Relaxed structures from a DFT study of C2 adsorbed on Ru(0001) precovered with 3.9 CN per nm²

They can include metastable forms and reference structures, such as a clean host or a free molecule. Learned potentials proposed many of the starting structures, and made any amorphous part.

A slab (C6N4Ru64), relaxed in rev-vdW-DF2 with the first 32 atoms held:
74
Lattice="10.8425 0 0 -5.4212 9.3898 0 0 0 22.5" pbc="T T F"
Ru 0 1.565 6
Ru 2.711 1.565 6
Ru 5.421 1.565 6
Ru 8.132 1.565 6
Ru -1.355 3.912 6
Ru 1.355 3.912 6
Ru 4.066 3.912 6
Ru 6.777 3.912 6
Ru -2.711 6.26 6
Ru 0 6.26 6
Ru 2.711 6.26 6
Ru 5.421 6.26 6
Ru -4.066 8.607 6
Ru -1.355 8.607 6
Ru 1.355 8.607 6
Ru 4.066 8.607 6
Ru 1.355 0.783 8.138
Ru 4.066 0.783 8.138
Ru 6.777 0.783 8.138
Ru 9.487 0.783 8.138
Ru 0 3.13 8.138
Ru 2.711 3.13 8.138
Ru 5.421 3.13 8.138
Ru 8.132 3.13 8.138
Ru -1.355 5.477 8.138
Ru 1.355 5.477 8.138
Ru 4.066 5.477 8.138
Ru 6.777 5.477 8.138
Ru -2.711 7.825 8.138
Ru 0 7.825 8.138
Ru 2.711 7.825 8.138
Ru 5.421 7.825 8.138
Ru 5.425 1.543 10.237
Ru 4.081 3.919 10.243
Ru 0.016 1.575 10.293
Ru 2.711 1.554 10.29
Ru 8.122 1.564 10.259
Ru -1.364 3.928 10.251
Ru 1.353 3.917 10.266
Ru 6.769 3.903 10.264
Ru 0.02 6.247 10.279
Ru -2.713 6.265 10.273
Ru 2.698 6.257 10.285
Ru 5.428 6.278 10.258
Ru -4.067 8.615 10.258
Ru -1.363 8.593 10.278
Ru 1.368 8.591 10.255
Ru 4.077 8.61 10.293
Ru 4.098 0.781 12.326
Ru 6.749 0.794 12.325
Ru 9.452 0.77 12.317
Ru 2.812 3.09 12.33
Ru 5.376 3.107 12.341
Ru 8.12 3.097 12.313
Ru 4.114 5.544 12.324
Ru 6.734 5.492 12.33
Ru -2.715 7.813 12.345
Ru -0.019 7.804 12.345
Ru -0.146 3.107 12.416
Ru -1.373 5.543 12.363
Ru 1.366 5.455 12.425
Ru 2.714 7.809 12.393
Ru 5.41 7.856 12.353
Ru 1.355 0.885 12.618
C 1.437 3.889 13.704
C 1.42 2.527 13.775
C 1.512 8.508 13.803
C -1.593 4.279 13.856
C 5.367 4.366 13.862
C -3.995 8.738 13.855
N 0.518 9.13 14.208
N -1.633 3.121 14.282
N 5.289 5.487 14.335
N -3.537 7.798 14.483

A slab (C6N4Ru64), relaxed in rev-vdW-DF2 with the first 32 atoms held:
74
Lattice="10.8425 0 0 -5.4212 9.3898 0 0 0 22.5" pbc="T T F"
Ru 0 1.565 6
Ru 2.711 1.565 6
Ru 5.421 1.565 6
Ru 8.132 1.565 6
Ru -1.355 3.912 6
Ru 1.355 3.912 6
Ru 4.066 3.912 6
Ru 6.777 3.912 6
Ru -2.711 6.26 6
Ru 0 6.26 6
Ru 2.711 6.26 6
Ru 5.421 6.26 6
Ru -4.066 8.607 6
Ru -1.355 8.607 6
Ru 1.355 8.607 6
Ru 4.066 8.607 6
Ru 1.355 0.783 8.138
Ru 4.066 0.783 8.138
Ru 6.777 0.783 8.138
Ru 9.487 0.783 8.138
Ru 0 3.13 8.138
Ru 2.711 3.13 8.138
Ru 5.421 3.13 8.138
Ru 8.132 3.13 8.138
Ru -1.355 5.477 8.138
Ru 1.355 5.477 8.138
Ru 4.066 5.477 8.138
Ru 6.777 5.477 8.138
Ru -2.711 7.825 8.138
Ru 0 7.825 8.138
Ru 2.711 7.825 8.138
Ru 5.421 7.825 8.138
Ru 5.423 6.24 10.238
Ru -4.079 8.615 10.236
Ru 2.729 1.55 10.288
Ru -0.009 1.583 10.258
Ru 5.401 1.557 10.281
Ru 8.141 1.579 10.268
Ru -1.347 3.922 10.26
Ru 1.366 3.905 10.269
Ru 4.074 3.896 10.263
Ru 6.789 3.902 10.26
Ru -2.709 6.26 10.28
Ru 0.004 6.272 10.289
Ru 2.729 6.26 10.278
Ru -1.348 8.608 10.278
Ru 1.368 8.627 10.255
Ru 4.072 8.601 10.267
Ru 1.301 0.813 12.32
Ru 9.521 0.841 12.34
Ru -0.027 3.19 12.345
Ru 1.381 5.452 12.342
Ru 4.081 5.485 12.306
Ru 6.724 5.478 12.349
Ru -2.854 7.786 12.332
Ru 2.717 7.802 12.33
Ru 5.442 7.805 12.347
Ru 4.056 0.783 12.437
Ru 6.802 0.827 12.354
Ru 2.756 3.092 12.369
Ru 5.377 3.114 12.358
Ru 8.164 3.149 12.373
Ru -1.361 5.576 12.431
Ru 0.151 7.8 12.423
C -1.424 7.173 13.729
C -1.445 8.545 13.66
C 1.614 3.769 13.827
C 6.962 3.786 13.802
C 1.579 8.977 13.868
C 5.392 9.081 13.852
N 5.948 4.357 14.229
N -0.032 0.825 14.312
N 0.599 4.281 14.296
N 1.656 7.843 14.337

A slab (C6N4Ru64), relaxed in rev-vdW-DF2 with the first 32 atoms held:
74
Lattice="10.8425 0 0 -5.4212 9.3898 0 0 0 22.5" pbc="T T F"
Ru 0 1.565 6
Ru 2.711 1.565 6
Ru 5.421 1.565 6
Ru 8.132 1.565 6
Ru -1.355 3.912 6
Ru 1.355 3.912 6
Ru 4.066 3.912 6
Ru 6.777 3.912 6
Ru -2.711 6.26 6
Ru 0 6.26 6
Ru 2.711 6.26 6
Ru 5.421 6.26 6
Ru -4.066 8.607 6
Ru -1.355 8.607 6
Ru 1.355 8.607 6
Ru 4.066 8.607 6
Ru 1.355 0.783 8.138
Ru 4.066 0.783 8.138
Ru 6.777 0.783 8.138
Ru 9.487 0.783 8.138
Ru 0 3.13 8.138
Ru 2.711 3.13 8.138
Ru 5.421 3.13 8.138
Ru 8.132 3.13 8.138
Ru -1.355 5.477 8.138
Ru 1.355 5.477 8.138
Ru 4.066 5.477 8.138
Ru 6.777 5.477 8.138
Ru -2.711 7.825 8.138
Ru 0 7.825 8.138
Ru 2.711 7.825 8.138
Ru 5.421 7.825 8.138
Ru -1.347 3.918 10.238
Ru 5.426 6.268 10.245
Ru -4.073 8.62 10.233
Ru 1.358 8.625 10.25
Ru -0.004 1.567 10.251
Ru 2.727 1.552 10.266
Ru 5.394 1.557 10.308
Ru 8.14 1.568 10.262
Ru 1.36 3.929 10.279
Ru 4.069 3.91 10.262
Ru 6.785 3.904 10.279
Ru -2.693 6.246 10.286
Ru -0.01 6.258 10.301
Ru 2.719 6.254 10.257
Ru -1.345 8.608 10.259
Ru 4.086 8.62 10.27
Ru 1.29 0.78 12.347
Ru 9.518 0.786 12.33
Ru 0.003 3.132 12.322
Ru 5.436 3.12 12.324
Ru 8.133 3.104 12.33
Ru 2.741 3.15 12.346
Ru 1.423 5.45 12.324
Ru 6.735 5.449 12.336
Ru 4.069 5.462 12.332
Ru -2.769 7.805 12.318
Ru 2.723 7.812 12.303
Ru 6.801 0.847 12.373
Ru 0.137 7.786 12.416
Ru 5.46 7.855 12.375
Ru 4.072 0.8 12.595
Ru -1.356 5.534 12.66
C -1.368 8.5 13.713
C 2.338 1.557 13.82
C -1.34 3.938 13.806
C 5.39 6.503 13.821
C -1.429 7.151 13.801
C 1.594 8.96 13.854
N -1.396 2.772 14.228
N 5.397 5.344 14.248
N 3.314 2.179 14.278
N 1.623 7.799 14.273

A slab (C6N4Ru64), relaxed in rev-vdW-DF2 with the first 32 atoms held:
74
Lattice="10.8425 0 0 -5.4212 9.3898 0 0 0 22.5" pbc="T T F"
Ru 0 1.565 6
Ru 2.711 1.565 6
Ru 5.421 1.565 6
Ru 8.132 1.565 6
Ru -1.355 3.912 6
Ru 1.355 3.912 6
Ru 4.066 3.912 6
Ru 6.777 3.912 6
Ru -2.711 6.26 6
Ru 0 6.26 6
Ru 2.711 6.26 6
Ru 5.421 6.26 6
Ru -4.066 8.607 6
Ru -1.355 8.607 6
Ru 1.355 8.607 6
Ru 4.066 8.607 6
Ru 1.355 0.783 8.138
Ru 4.066 0.783 8.138
Ru 6.777 0.783 8.138
Ru 9.487 0.783 8.138
Ru 0 3.13 8.138
Ru 2.711 3.13 8.138
Ru 5.421 3.13 8.138
Ru 8.132 3.13 8.138
Ru -1.355 5.477 8.138
Ru 1.355 5.477 8.138
Ru 4.066 5.477 8.138
Ru 6.777 5.477 8.138
Ru -2.711 7.825 8.138
Ru 0 7.825 8.138
Ru 2.711 7.825 8.138
Ru 5.421 7.825 8.138
Ru -1.333 3.928 10.239
Ru -4.082 8.613 10.242
Ru 2.727 1.546 10.286
Ru -0.013 1.582 10.271
Ru 5.403 1.561 10.274
Ru 8.151 1.578 10.268
Ru 1.369 3.9 10.266
Ru 4.07 3.906 10.268
Ru 6.796 3.917 10.279
Ru -2.691 6.254 10.266
Ru 0.011 6.263 10.291
Ru 2.708 6.261 10.275
Ru 5.428 6.252 10.279
Ru -1.346 8.615 10.259
Ru 1.363 8.614 10.256
Ru 4.062 8.607 10.254
Ru 1.331 0.79 12.3
Ru 6.764 0.815 12.325
Ru 9.513 0.796 12.347
Ru 5.395 3.057 12.347
Ru -0.026 3.169 12.344
Ru 4.055 5.456 12.342
Ru -2.84 7.792 12.335
Ru 5.453 7.858 12.336
Ru 4.048 0.746 12.436
Ru 2.752 3.077 12.367
Ru 8.167 3.149 12.351
Ru -1.377 5.548 12.43
Ru 1.359 5.457 12.362
Ru 6.735 5.481 12.386
Ru 0.118 7.79 12.374
Ru 2.657 7.808 12.366
C -1.385 7.135 13.734
C -1.385 8.507 13.668
C 1.599 3.736 13.824
C 3.84 8.508 13.796
C 7.085 2.475 13.859
C 5.566 5.424 13.996
N 4.842 9.083 14.237
N 6.109 1.905 14.326
N 0.626 4.312 14.306
N 4.545 5.368 14.627

A slab (C6N4Ru64), relaxed in rev-vdW-DF2 with the first 32 atoms held:
74
Lattice="10.8425 0 0 -5.4212 9.3898 0 0 0 22.5" pbc="T T F"
Ru 0 1.565 6
Ru 2.711 1.565 6
Ru 5.421 1.565 6
Ru 8.132 1.565 6
Ru -1.355 3.912 6
Ru 1.355 3.912 6
Ru 4.066 3.912 6
Ru 6.777 3.912 6
Ru -2.711 6.26 6
Ru 0 6.26 6
Ru 2.711 6.26 6
Ru 5.421 6.26 6
Ru -4.066 8.607 6
Ru -1.355 8.607 6
Ru 1.355 8.607 6
Ru 4.066 8.607 6
Ru 1.355 0.783 8.138
Ru 4.066 0.783 8.138
Ru 6.777 0.783 8.138
Ru 9.487 0.783 8.138
Ru 0 3.13 8.138
Ru 2.711 3.13 8.138
Ru 5.421 3.13 8.138
Ru 8.132 3.13 8.138
Ru -1.355 5.477 8.138
Ru 1.355 5.477 8.138
Ru 4.066 5.477 8.138
Ru 6.777 5.477 8.138
Ru -2.711 7.825 8.138
Ru 0 7.825 8.138
Ru 2.711 7.825 8.138
Ru 5.421 7.825 8.138
Ru 0.009 1.556 10.243
Ru 1.374 3.916 10.247
Ru 6.784 3.891 10.235
Ru 2.717 6.266 10.241
Ru 2.702 1.57 10.283
Ru 5.419 1.568 10.273
Ru 8.143 1.571 10.291
Ru -1.362 3.924 10.306
Ru 4.086 3.91 10.268
Ru -2.716 6.242 10.278
Ru 5.446 6.243 10.281
Ru 0.013 6.257 10.267
Ru -4.063 8.622 10.281
Ru -1.359 8.615 10.255
Ru 1.367 8.611 10.265
Ru 4.07 8.601 10.251
Ru 6.759 0.749 12.329
Ru 2.745 3.131 12.315
Ru 5.386 3.089 12.344
Ru 1.348 5.429 12.333
Ru -1.313 5.517 12.337
Ru 4.024 5.457 12.33
Ru -2.703 7.835 12.341
Ru -0.007 7.819 12.323
Ru 5.442 7.825 12.329
Ru 9.388 0.696 12.364
Ru 1.338 0.805 12.411
Ru 4.043 0.808 12.38
Ru 0.039 3.257 12.36
Ru 2.71 7.881 12.363
Ru 8.228 3.077 12.538
Ru 6.79 5.5 12.487
C -0.012 1.596 13.677
C -1.205 2.26 13.756
C 6.77 3.87 13.767
C 2.673 6.509 13.797
C -1.331 8.847 13.834
C 6.315 6.702 13.994
N 2.708 5.354 14.234
N -1.254 7.687 14.249
N 5.936 3.262 14.449
N 5.83 7.557 14.68
